Relaxed structures from a DFT study of interstitial N at the I2 stacking fault on (0001) in Ru (P63/mmc)

They can include metastable forms and reference structures, such as a clean host or a free molecule. Learned potentials proposed many of the starting structures, and made any amorphous part.

A guest at one site (NRu144), relaxed in r2SCAN:
145
Lattice="8.1128 -4.6839 0 0 9.3679 0 -1.3521 -0.7807 25.6536" pbc="T T T"
Ru 6.762 -3.903 2.086
Ru 2.705 -1.56 2.08
Ru 5.409 -1.56 2.082
Ru 1.352 0.781 2.086
Ru 4.058 0.78 2.081
Ru 6.761 0.781 2.083
Ru 0.001 3.123 2.08
Ru 2.705 3.125 2.081
Ru 5.41 3.124 2.08
Ru 1.354 5.465 2.082
Ru 4.057 5.465 2.083
Ru 0.001 7.808 2.086
Ru 4.061 -2.341 4.21
Ru 6.761 -2.339 4.216
Ru 0.004 0.003 4.204
Ru 2.709 0.004 4.214
Ru 5.411 0.002 4.213
Ru 1.357 2.345 4.214
Ru 4.057 2.342 4.211
Ru 6.764 2.341 4.214
Ru 0.003 4.688 4.21
Ru 2.707 4.686 4.213
Ru 5.409 4.688 4.214
Ru 1.355 7.025 4.216
Ru 6.759 -3.901 6.341
Ru 2.706 -1.562 6.333
Ru 1.354 0.782 6.343
Ru 0 3.125 6.333
Ru 5.407 3.122 6.331
Ru 0 7.804 6.341
Ru 5.409 -1.56 6.353
Ru 4.057 0.78 6.352
Ru 6.76 0.782 6.354
Ru 2.704 3.124 6.352
Ru 1.353 5.464 6.353
Ru 4.057 5.464 6.354
Ru 0.001 0.001 8.426
Ru 4.058 2.343 8.449
Ru 4.059 -2.342 8.451
Ru 6.764 -2.337 8.465
Ru 2.71 -0.003 8.464
Ru 5.41 0.001 8.466
Ru 1.352 2.349 8.464
Ru 6.756 2.342 8.464
Ru 0.001 4.686 8.451
Ru 2.705 4.685 8.466
Ru 5.406 4.68 8.464
Ru 1.358 7.027 8.465
Ru 6.666 -3.856 10.558
Ru 2.735 -1.588 10.585
Ru 5.404 -1.583 10.609
Ru 1.435 0.829 10.555
Ru 4.031 0.782 10.607
Ru 6.766 0.789 10.61
Ru 2.693 3.101 10.607
Ru 5.361 3.095 10.586
Ru -0.008 3.163 10.585
Ru 1.331 5.471 10.609
Ru 4.066 5.465 10.61
Ru -0.006 7.701 10.558
N 0 0 11.721
Ru 4.046 -0.781 12.831
Ru 6.781 -0.787 12.833
Ru 5.42 1.583 12.834
Ru 1.346 3.895 12.831
Ru 4.081 3.902 12.834
Ru 2.709 6.267 12.833
Ru 5.378 -3.096 12.856
Ru 1.446 -0.828 12.884
Ru 2.751 1.589 12.856
Ru 0.006 1.667 12.884
Ru 6.678 3.856 12.887
Ru 0.008 6.205 12.856
Ru 4.054 -2.342 14.99
Ru 6.754 -2.343 14.976
Ru -0.001 -0.001 15.015
Ru 2.706 0.004 14.977
Ru 5.407 -0.001 14.975
Ru 1.356 2.342 14.977
Ru 4.055 2.341 14.993
Ru 6.76 2.335 14.978
Ru -0.001 4.682 14.99
Ru 2.702 4.683 14.975
Ru 5.402 4.688 14.978
Ru 1.348 7.021 14.976
Ru 5.406 -3.122 17.109
Ru 1.353 -0.782 17.101
Ru 4.056 -0.78 17.087
Ru 6.759 -0.78 17.089
Ru -0.001 1.564 17.101
Ru 2.705 1.562 17.11
Ru 5.409 1.56 17.089
Ru 1.352 3.902 17.087
Ru 4.056 3.904 17.089
Ru 6.758 3.902 17.098
Ru 0 6.243 17.109
Ru 2.703 6.244 17.089
Ru 4.051 -2.343 19.232
Ru 6.757 -2.341 19.226
Ru -0.004 -0.002 19.238
Ru 2.703 -0.004 19.227
Ru 5.405 -0.001 19.229
Ru 1.348 2.343 19.227
Ru 4.055 2.342 19.231
Ru 6.755 2.34 19.227
Ru -0.004 4.68 19.232
Ru 2.701 4.682 19.229
Ru 5.403 4.68 19.227
Ru 1.351 7.023 19.226
Ru 5.407 -3.124 21.361
Ru 1.351 -0.781 21.356
Ru 4.055 -0.781 21.358
Ru 6.758 -0.781 21.36
Ru -0.001 1.56 21.356
Ru 2.702 1.56 21.361
Ru 5.407 1.559 21.36
Ru 1.351 3.903 21.358
Ru 4.054 3.904 21.36
Ru 6.76 3.903 21.356
Ru -0.002 6.245 21.361
Ru 2.703 6.244 21.36
Ru 4.053 -2.343 23.486
Ru 6.76 -2.343 23.482
Ru -0.003 -0.001 23.49
Ru 2.701 -0.002 23.484
Ru 5.407 -0.001 23.488
Ru 1.349 2.341 23.484
Ru 4.055 2.341 23.483
Ru 6.758 2.342 23.483
Ru -0.002 4.682 23.486
Ru 2.702 4.683 23.488
Ru 5.407 4.682 23.483
Ru 1.35 7.026 23.482
Ru 2.707 -3.122 25.609
Ru 5.41 -3.123 25.613
Ru -1.35 -0.779 25.605
Ru 1.353 -0.779 25.612
Ru 4.058 -0.78 25.607
Ru 0.002 1.562 25.612
Ru 2.705 1.562 25.612
Ru 5.411 1.563 25.611
Ru -1.35 3.906 25.609
Ru 1.354 3.905 25.607
Ru 4.059 3.905 25.611
Ru 0.001 6.247 25.613

A guest at one site (NRu144), relaxed in r2SCAN:
145
Lattice="8.1128 -4.6839 0 0 9.3679 0 -1.3521 -0.7807 25.6536" pbc="T T T"
Ru 6.762 -3.904 2.079
Ru 2.705 -1.559 2.078
Ru 5.41 -1.56 2.08
Ru 1.354 0.782 2.087
Ru 4.057 0.782 2.086
Ru 6.761 0.781 2.082
Ru 0.002 3.122 2.078
Ru 2.705 3.122 2.086
Ru 5.408 3.122 2.078
Ru 1.354 5.465 2.08
Ru 4.057 5.465 2.082
Ru 0 7.808 2.079
Ru 4.061 -2.341 4.211
Ru 6.761 -2.342 4.212
Ru 0 0 4.208
Ru 2.708 -0.001 4.214
Ru 5.414 0 4.208
Ru 1.352 2.346 4.214
Ru 4.062 2.345 4.216
Ru 6.765 2.343 4.211
Ru 0.003 4.688 4.211
Ru 2.707 4.689 4.208
Ru 5.412 4.687 4.211
Ru 1.352 7.026 4.212
Ru 6.756 -3.905 6.346
Ru 2.704 -1.571 6.32
Ru 5.412 -1.565 6.347
Ru 1.346 0.777 6.332
Ru 4.064 0.777 6.333
Ru 6.766 0.779 6.347
Ru -0.009 3.128 6.32
Ru 2.704 3.131 6.333
Ru 5.418 3.128 6.323
Ru 1.35 5.469 6.347
Ru 4.057 5.47 6.347
Ru -0.004 7.803 6.346
Ru 2.704 -0.073 8.431
Ru -0.018 -0.01 8.449
Ru 1.289 2.378 8.431
Ru 4.123 2.38 8.432
Ru 4.049 -2.329 8.47
Ru 6.776 -2.34 8.47
Ru 5.43 -0.01 8.45
Ru 6.75 2.344 8.469
Ru 0.007 4.672 8.47
Ru 2.706 4.707 8.45
Ru 5.405 4.674 8.469
Ru 1.362 7.038 8.47
N 2.7 1.559 9.721
Ru 6.755 -3.912 10.594
Ru 2.696 -1.622 10.642
Ru 5.401 -1.563 10.596
Ru 6.751 0.774 10.594
Ru -0.057 3.146 10.642
Ru 5.452 3.148 10.641
Ru 1.347 5.459 10.596
Ru 4.046 5.46 10.594
Ru -0.01 7.806 10.594
Ru 1.24 0.716 10.717
Ru 4.159 0.716 10.717
Ru 2.7 3.244 10.717
Ru 1.376 -0.785 12.848
Ru 4.045 -0.785 12.843
Ru 0.008 1.584 12.848
Ru 5.412 1.585 12.843
Ru 1.342 3.896 12.843
Ru 4.078 3.895 12.843
Ru 5.418 -3.117 12.858
Ru 6.785 -0.787 12.858
Ru 2.712 1.566 12.901
Ru 6.751 3.898 12.856
Ru 0.01 6.251 12.858
Ru 2.711 6.27 12.858
Ru 4.056 -2.353 14.988
Ru 6.751 -2.338 14.988
Ru -0.002 -0.001 14.989
Ru 2.703 -0.007 14.992
Ru 5.406 -0.001 14.988
Ru 1.345 2.344 14.992
Ru 4.061 2.345 14.99
Ru 6.766 2.344 14.988
Ru -0.01 4.689 14.988
Ru 2.702 4.682 14.988
Ru 5.413 4.688 14.988
Ru 1.35 7.016 14.988
Ru 5.408 -3.123 17.104
Ru 1.351 -0.783 17.093
Ru 4.057 -0.783 17.092
Ru 6.76 -0.781 17.098
Ru -0.003 1.561 17.093
Ru 2.703 1.561 17.103
Ru 5.409 1.561 17.093
Ru 1.351 3.905 17.092
Ru 4.056 3.905 17.093
Ru 6.76 3.903 17.095
Ru 0 6.245 17.104
Ru 2.704 6.245 17.098
Ru 4.052 -2.344 19.23
Ru 6.757 -2.344 19.228
Ru -0.003 -0.002 19.233
Ru 2.7 -0.002 19.229
Ru 5.404 -0.001 19.234
Ru 1.348 2.34 19.229
Ru 4.052 2.34 19.226
Ru 6.757 2.341 19.228
Ru -0.004 4.681 19.23
Ru 2.701 4.681 19.234
Ru 5.406 4.681 19.228
Ru 1.348 7.024 19.228
Ru 5.407 -3.124 21.362
Ru 1.351 -0.781 21.361
Ru 4.054 -0.781 21.357
Ru 6.759 -0.782 21.361
Ru -0.001 1.561 21.361
Ru 2.703 1.561 21.366
Ru 5.407 1.561 21.358
Ru 1.35 3.902 21.357
Ru 4.055 3.902 21.358
Ru 6.759 3.902 21.359
Ru -0.002 6.245 21.362
Ru 2.702 6.245 21.361
Ru 4.054 -2.344 23.485
Ru 6.758 -2.343 23.481
Ru -0.003 -0.002 23.487
Ru 2.702 -0.002 23.484
Ru 5.407 -0.002 23.487
Ru 1.349 2.341 23.484
Ru 4.055 2.342 23.481
Ru 6.758 2.34 23.485
Ru -0.003 4.683 23.485
Ru 2.702 4.683 23.487
Ru 5.405 4.682 23.485
Ru 1.35 7.025 23.481
Ru 2.705 -3.121 25.61
Ru 5.411 -3.121 25.61
Ru -1.35 -0.779 25.605
Ru 1.355 -0.779 25.606
Ru 4.058 -0.779 25.604
Ru 0.002 1.563 25.606
Ru 2.705 1.562 25.608
Ru 5.41 1.563 25.608
Ru -1.35 3.904 25.61
Ru 1.354 3.904 25.604
Ru 4.058 3.904 25.608
Ru 0.002 6.247 25.61

A guest at one site (NRu144), relaxed in r2SCAN:
145
Lattice="8.1128 -4.6839 0 0 9.3679 0 -1.3521 -0.7807 25.6536" pbc="T T T"
Ru 6.759 -3.901 2.077
Ru 2.704 -1.562 2.083
Ru 5.408 -1.563 2.078
Ru 1.351 0.78 2.088
Ru 4.058 0.78 2.089
Ru 6.764 0.783 2.078
Ru -0.001 3.123 2.083
Ru 2.705 3.125 2.089
Ru 5.41 3.124 2.082
Ru 1.35 5.466 2.078
Ru 4.06 5.467 2.078
Ru 0.001 7.804 2.077
Ru 4.06 -2.345 4.211
Ru 6.759 -2.339 4.211
Ru -0.01 -0.006 4.194
Ru 2.707 -0.005 4.205
Ru 5.422 -0.005 4.194
Ru 1.349 2.347 4.205
Ru 4.065 2.347 4.203
Ru 6.767 2.345 4.211
Ru -0.001 4.689 4.211
Ru 2.707 4.699 4.194
Ru 5.414 4.688 4.211
Ru 1.353 7.023 4.211
Ru 2.702 -1.602 6.335
Ru 1.24 0.716 6.321
Ru 4.166 0.718 6.324
Ru -0.037 3.142 6.335
Ru 5.443 3.143 6.335
Ru 2.704 3.249 6.324
Ru 6.765 -3.91 6.363
Ru 5.411 -1.553 6.363
Ru 6.755 0.773 6.362
Ru 1.36 5.463 6.363
Ru 4.047 5.463 6.362
Ru -0.004 7.814 6.363
N 2.703 1.561 7.387
Ru 4.048 -2.338 8.482
Ru 6.769 -2.335 8.483
Ru 2.701 -0.099 8.518
Ru -0.033 -0.019 8.512
Ru 5.444 -0.019 8.512
Ru 6.755 2.348 8.482
Ru 1.264 2.39 8.518
Ru 4.146 2.394 8.516
Ru -0.001 4.675 8.482
Ru 2.705 4.724 8.512
Ru 5.41 4.676 8.482
Ru 1.362 7.03 8.483
Ru 6.746 -3.912 10.629
Ru 2.698 -1.573 10.648
Ru 5.402 -1.569 10.629
Ru 1.326 0.766 10.641
Ru 4.063 0.766 10.639
Ru 6.755 0.774 10.628
Ru -0.014 3.123 10.648
Ru 2.694 3.136 10.639
Ru 5.409 3.123 10.648
Ru 1.342 5.463 10.629
Ru 4.048 5.464 10.628
Ru -0.015 7.799 10.629
Ru 2.715 1.567 12.848
Ru 5.419 -3.118 12.858
Ru 1.361 -0.778 12.853
Ru 4.063 -0.775 12.852
Ru 6.764 -0.777 12.862
Ru 0.006 1.568 12.853
Ru 5.413 1.568 12.853
Ru 1.36 3.907 12.852
Ru 4.065 3.904 12.853
Ru 6.773 3.911 12.861
Ru 2.709 6.246 12.862
Ru 0.009 6.252 12.858
Ru 4.055 -2.343 14.987
Ru 6.759 -2.343 14.987
Ru -0.001 0 14.99
Ru 2.702 0 14.985
Ru 5.407 0 14.988
Ru 1.351 2.341 14.985
Ru 4.054 2.341 14.984
Ru 6.759 2.34 14.986
Ru -0.001 4.684 14.987
Ru 2.703 4.683 14.988
Ru 5.406 4.684 14.986
Ru 1.35 7.025 14.987
Ru 5.408 -3.123 17.095
Ru 1.353 -0.781 17.093
Ru 4.055 -0.78 17.093
Ru 6.761 -0.781 17.095
Ru 0 1.562 17.093
Ru 2.703 1.561 17.092
Ru 5.407 1.563 17.094
Ru 1.352 3.902 17.093
Ru 4.057 3.902 17.094
Ru 6.761 3.903 17.093
Ru -0.001 6.245 17.095
Ru 2.703 6.246 17.095
Ru 4.053 -2.344 19.229
Ru 6.759 -2.344 19.228
Ru -0.004 -0.002 19.228
Ru 2.7 -0.002 19.229
Ru 5.406 -0.002 19.229
Ru 1.348 2.339 19.229
Ru 4.053 2.34 19.227
Ru 6.756 2.339 19.229
Ru -0.004 4.682 19.229
Ru 2.701 4.683 19.229
Ru 5.404 4.682 19.229
Ru 1.349 7.026 19.228
Ru 5.407 -3.123 21.359
Ru 1.351 -0.782 21.359
Ru 4.054 -0.781 21.357
Ru 6.759 -0.782 21.359
Ru -0.002 1.561 21.359
Ru 2.703 1.561 21.358
Ru 5.406 1.561 21.359
Ru 1.35 3.901 21.357
Ru 4.055 3.902 21.359
Ru 6.76 3.903 21.358
Ru -0.001 6.245 21.359
Ru 2.702 6.245 21.359
Ru 4.054 -2.343 23.482
Ru 6.758 -2.344 23.481
Ru -0.003 -0.001 23.482
Ru 2.702 -0.001 23.482
Ru 5.406 -0.002 23.483
Ru 1.35 2.341 23.482
Ru 4.053 2.34 23.481
Ru 6.757 2.341 23.482
Ru -0.002 4.683 23.482
Ru 2.701 4.683 23.483
Ru 5.406 4.682 23.482
Ru 1.349 7.026 23.481
Ru 5.411 -3.12 25.607
Ru -1.349 -0.779 25.606
Ru 1.354 -0.779 25.608
Ru 4.056 -0.779 25.606
Ru 6.762 -0.782 25.607
Ru 0.003 1.562 25.608
Ru 2.704 1.562 25.608
Ru 5.408 1.564 25.606
Ru 1.354 3.902 25.606
Ru 4.058 3.902 25.606
Ru 0.003 6.247 25.607
Ru 2.704 6.247 25.607

A guest at one site (NRu144), relaxed in r2SCAN:
145
Lattice="8.1128 -4.6839 0 0 9.3679 0 -1.3521 -0.7807 25.6536" pbc="T T T"
Ru 6.757 -3.903 2.106
Ru 2.705 -1.574 2.123
Ru 5.412 -1.564 2.105
Ru 1.347 0.778 2.114
Ru 4.064 0.778 2.112
Ru 6.766 0.781 2.105
Ru -0.01 3.13 2.123
Ru 2.706 3.13 2.112
Ru 5.422 3.13 2.122
Ru 1.351 5.469 2.105
Ru 4.06 5.469 2.105
Ru -0.002 7.803 2.106
Ru 4.063 -2.34 4.239
Ru 6.761 -2.342 4.238
Ru 0.001 0.001 4.236
Ru 2.708 0 4.23
Ru 5.413 0.001 4.235
Ru 1.354 2.345 4.23
Ru 4.061 2.344 4.229
Ru 6.766 2.342 4.24
Ru 0.004 4.689 4.239
Ru 2.707 4.687 4.235
Ru 5.411 4.689 4.24
Ru 1.352 7.026 4.238
Ru 6.763 -3.904 6.373
Ru 2.703 -1.561 6.374
Ru 5.409 -1.56 6.373
Ru 1.354 0.782 6.371
Ru 4.055 0.781 6.371
Ru 6.76 0.78 6.372
Ru 0 3.122 6.374
Ru 2.704 3.122 6.371
Ru 5.407 3.122 6.373
Ru 1.354 5.464 6.373
Ru 4.055 5.464 6.372
Ru 0 7.809 6.373
Ru 4.057 -2.342 8.481
Ru 6.761 -2.341 8.481
Ru 0.002 0.001 8.482
Ru 2.706 0 8.481
Ru 5.409 0.001 8.482
Ru 1.353 2.343 8.481
Ru 4.058 2.343 8.48
Ru 6.762 2.343 8.481
Ru 0 4.684 8.481
Ru 2.706 4.684 8.482
Ru 5.41 4.685 8.481
Ru 1.353 7.026 8.481
Ru 6.753 -3.91 10.609
Ru 2.697 -1.564 10.61
Ru 5.399 -1.564 10.608
Ru 1.341 0.774 10.607
Ru 4.049 0.775 10.608
Ru 6.749 0.775 10.608
Ru -0.007 3.118 10.61
Ru 2.695 3.119 10.608
Ru 5.401 3.118 10.61
Ru 1.345 5.458 10.608
Ru 4.046 5.457 10.608
Ru -0.009 7.803 10.609
Ru 5.42 -3.117 12.835
Ru 1.361 -0.777 12.835
Ru 4.063 -0.776 12.833
Ru 6.77 -0.778 12.835
Ru 0.008 1.567 12.835
Ru 2.715 1.568 12.836
Ru 5.416 1.568 12.835
Ru 1.36 3.906 12.833
Ru 4.065 3.906 12.835
Ru 6.769 3.908 12.833
Ru 0.01 6.252 12.835
Ru 2.712 6.252 12.835
Ru 4.056 -2.342 14.962
Ru 6.76 -2.343 14.961
Ru -0.001 -0.001 14.963
Ru 2.703 -0.001 14.962
Ru 5.408 -0.001 14.962
Ru 1.351 2.341 14.962
Ru 4.054 2.341 14.961
Ru 6.759 2.341 14.962
Ru 0 4.684 14.962
Ru 2.703 4.684 14.962
Ru 5.407 4.683 14.962
Ru 1.351 7.026 14.961
Ru 5.41 -3.122 17.071
Ru 1.352 -0.78 17.073
Ru 4.056 -0.78 17.07
Ru 6.76 -0.782 17.07
Ru 0.001 1.561 17.073
Ru 2.703 1.56 17.072
Ru 5.406 1.562 17.07
Ru 1.353 3.903 17.07
Ru 4.056 3.901 17.07
Ru 6.762 3.904 17.07
Ru 0.001 6.246 17.071
Ru 2.702 6.246 17.07
Ru 4.052 -2.347 19.204
Ru 6.757 -2.343 19.208
Ru -0.004 -0.002 19.214
Ru 2.702 -0.003 19.213
Ru 5.408 0 19.205
Ru 1.349 2.342 19.213
Ru 4.055 2.341 19.208
Ru 6.758 2.337 19.204
Ru -0.006 4.682 19.204
Ru 2.704 4.683 19.205
Ru 5.403 4.684 19.204
Ru 1.349 7.023 19.208
Ru 5.403 -3.123 21.338
Ru 1.351 -0.788 21.332
Ru 4.067 -0.788 21.32
Ru 6.757 -0.778 21.338
Ru -0.007 1.564 21.332
Ru 2.709 1.564 21.329
Ru 5.412 1.561 21.337
Ru 1.351 3.916 21.32
Ru 4.058 3.906 21.337
Ru 6.748 3.896 21.321
Ru -0.003 6.241 21.338
Ru 2.705 6.241 21.338
Ru -0.103 -0.06 23.449
Ru 2.804 -0.058 23.448
Ru 1.352 2.457 23.448
Ru 4.057 -2.332 23.479
Ru 6.723 -2.324 23.453
Ru 5.398 -0.009 23.48
Ru 4.089 2.361 23.453
Ru 6.756 2.351 23.48
Ru 0.008 4.679 23.479
Ru 2.691 4.68 23.48
Ru 5.414 4.675 23.48
Ru 1.349 6.984 23.453
N 1.352 0.781 24.548
Ru 5.419 -3.114 25.617
Ru 1.352 -0.896 25.649
Ru 4.094 -0.799 25.644
Ru 6.76 -0.79 25.617
Ru -0.1 1.619 25.649
Ru 2.807 1.621 25.648
Ru 5.403 1.57 25.617
Ru 1.355 3.945 25.644
Ru 4.061 3.894 25.617
Ru 6.728 3.884 25.644
Ru 0.013 6.25 25.617
Ru 2.696 6.25 25.617

A guest at one site (NRu144), relaxed in r2SCAN:
145
Lattice="8.1128 -4.6839 0 0 9.3679 0 -1.3521 -0.7807 25.6536" pbc="T T T"
Ru 2.756 -0.027 0.038
Ru 1.354 2.401 0.038
Ru 8.065 4.657 0.038
Ru 6.751 -3.896 2.109
Ru 2.706 -1.573 2.109
Ru 5.411 -1.56 2.102
Ru 1.354 0.782 2.111
Ru 4.07 0.788 2.109
Ru 6.763 0.783 2.102
Ru -0.009 3.13 2.109
Ru 2.717 3.131 2.109
Ru 5.411 3.124 2.103
Ru 1.354 5.466 2.102
Ru 4.059 5.466 2.102
Ru 0.002 7.794 2.109
Ru 4.061 -2.34 4.235
Ru 6.765 -2.34 4.24
Ru 0.003 0.002 4.231
Ru 2.709 0.001 4.232
Ru 5.413 0.003 4.234
Ru 1.356 2.346 4.232
Ru 4.06 2.344 4.241
Ru 6.764 2.344 4.235
Ru 0.003 4.687 4.235
Ru 2.709 4.687 4.234
Ru 5.411 4.686 4.235
Ru 1.356 7.029 4.24
Ru 6.761 -3.904 6.366
Ru 2.706 -1.561 6.366
Ru 5.408 -1.56 6.367
Ru 1.352 0.781 6.371
Ru 4.058 0.78 6.366
Ru 6.762 0.782 6.365
Ru 0.001 3.124 6.366
Ru 2.704 3.124 6.366
Ru 5.41 3.124 6.366
Ru 1.353 5.464 6.367
Ru 4.058 5.465 6.365
Ru -0.001 7.808 6.366
Ru 4.057 -2.341 8.471
Ru 6.762 -2.342 8.47
Ru 0.002 0.001 8.469
Ru 2.706 0.001 8.469
Ru 5.41 0.001 8.471
Ru 1.354 2.343 8.469
Ru 4.059 2.343 8.47
Ru 6.762 2.344 8.471
Ru 0.001 4.684 8.471
Ru 2.706 4.685 8.471
Ru 5.411 4.685 8.471
Ru 1.353 7.027 8.47
Ru 6.752 -3.907 10.597
Ru 2.698 -1.565 10.594
Ru 5.401 -1.566 10.596
Ru 1.344 0.776 10.599
Ru 4.046 0.776 10.595
Ru 6.752 0.777 10.598
Ru -0.007 3.119 10.594
Ru 2.695 3.116 10.595
Ru 5.401 3.119 10.596
Ru 1.344 5.461 10.596
Ru 4.048 5.459 10.598
Ru -0.008 7.801 10.597
Ru 5.417 -3.117 12.816
Ru 1.355 -0.773 12.82
Ru 4.065 -0.775 12.814
Ru 6.767 -0.774 12.814
Ru 0.008 1.561 12.82
Ru 2.714 1.567 12.814
Ru 5.416 1.564 12.814
Ru 1.361 3.909 12.814
Ru 4.062 3.908 12.814
Ru 6.773 3.911 12.82
Ru 2.713 6.247 12.814
Ru 0.009 6.25 12.816
Ru 4.052 -2.341 14.938
Ru 6.76 -2.34 14.944
Ru -0.002 -0.001 14.938
Ru 2.704 -0.002 14.944
Ru 5.407 -0.001 14.944
Ru 1.349 2.343 14.944
Ru 4.057 2.343 14.938
Ru 6.756 2.341 14.943
Ru -0.002 4.68 14.938
Ru 2.703 4.684 14.944
Ru 5.405 4.681 14.943
Ru 1.353 7.025 14.944
Ru 5.405 -3.121 17.035
Ru 2.707 1.563 17.035
Ru -0.001 6.241 17.035
Ru 1.359 -0.785 17.051
Ru 4.06 -0.782 17.05
Ru 6.759 -0.776 17.052
Ru 0 1.57 17.051
Ru 5.404 1.559 17.051
Ru 1.352 3.907 17.05
Ru 4.052 3.901 17.051
Ru 6.753 3.899 17.051
Ru 2.707 6.242 17.052
Ru -0.003 -0.001 19.138
Ru 4.057 -2.346 19.182
Ru 6.729 -2.329 19.174
Ru 2.728 0.014 19.175
Ru 5.405 -0.001 19.197
Ru 4.048 2.337 19.181
Ru 6.758 2.308 19.174
Ru 1.377 2.356 19.175
Ru -0.004 4.687 19.182
Ru 2.701 4.682 19.197
Ru 5.378 4.699 19.174
Ru 1.347 6.992 19.174
Ru 1.479 -0.854 21.215
Ru -0.001 1.708 21.215
Ru 6.63 3.828 21.214
Ru 5.397 -3.116 21.342
Ru 4.063 -0.783 21.347
Ru 6.758 -0.774 21.346
Ru 2.715 1.568 21.342
Ru 5.402 1.556 21.347
Ru 1.353 3.91 21.347
Ru 4.048 3.9 21.347
Ru 0 6.232 21.342
Ru 2.708 6.24 21.346
N -0.003 -0.002 21.98
Ru 4.056 -2.344 23.481
Ru 6.757 -2.331 23.507
Ru 2.714 -0.005 23.506
Ru 5.407 0 23.485
Ru 4.053 2.34 23.482
Ru 6.75 2.333 23.506
Ru 1.353 2.353 23.506
Ru -0.002 4.685 23.481
Ru 2.703 4.683 23.485
Ru 5.395 4.679 23.506
Ru 1.359 7.017 23.507
Ru 0 0 23.817
Ru 2.712 -3.121 25.622
Ru 5.405 -3.116 25.626
Ru 4.061 -0.783 25.621
Ru 2.714 1.567 25.626
Ru 5.406 1.563 25.622
Ru -1.347 3.91 25.622
Ru 1.352 3.909 25.621
Ru 4.057 3.9 25.622
Ru 0.003 6.239 25.626
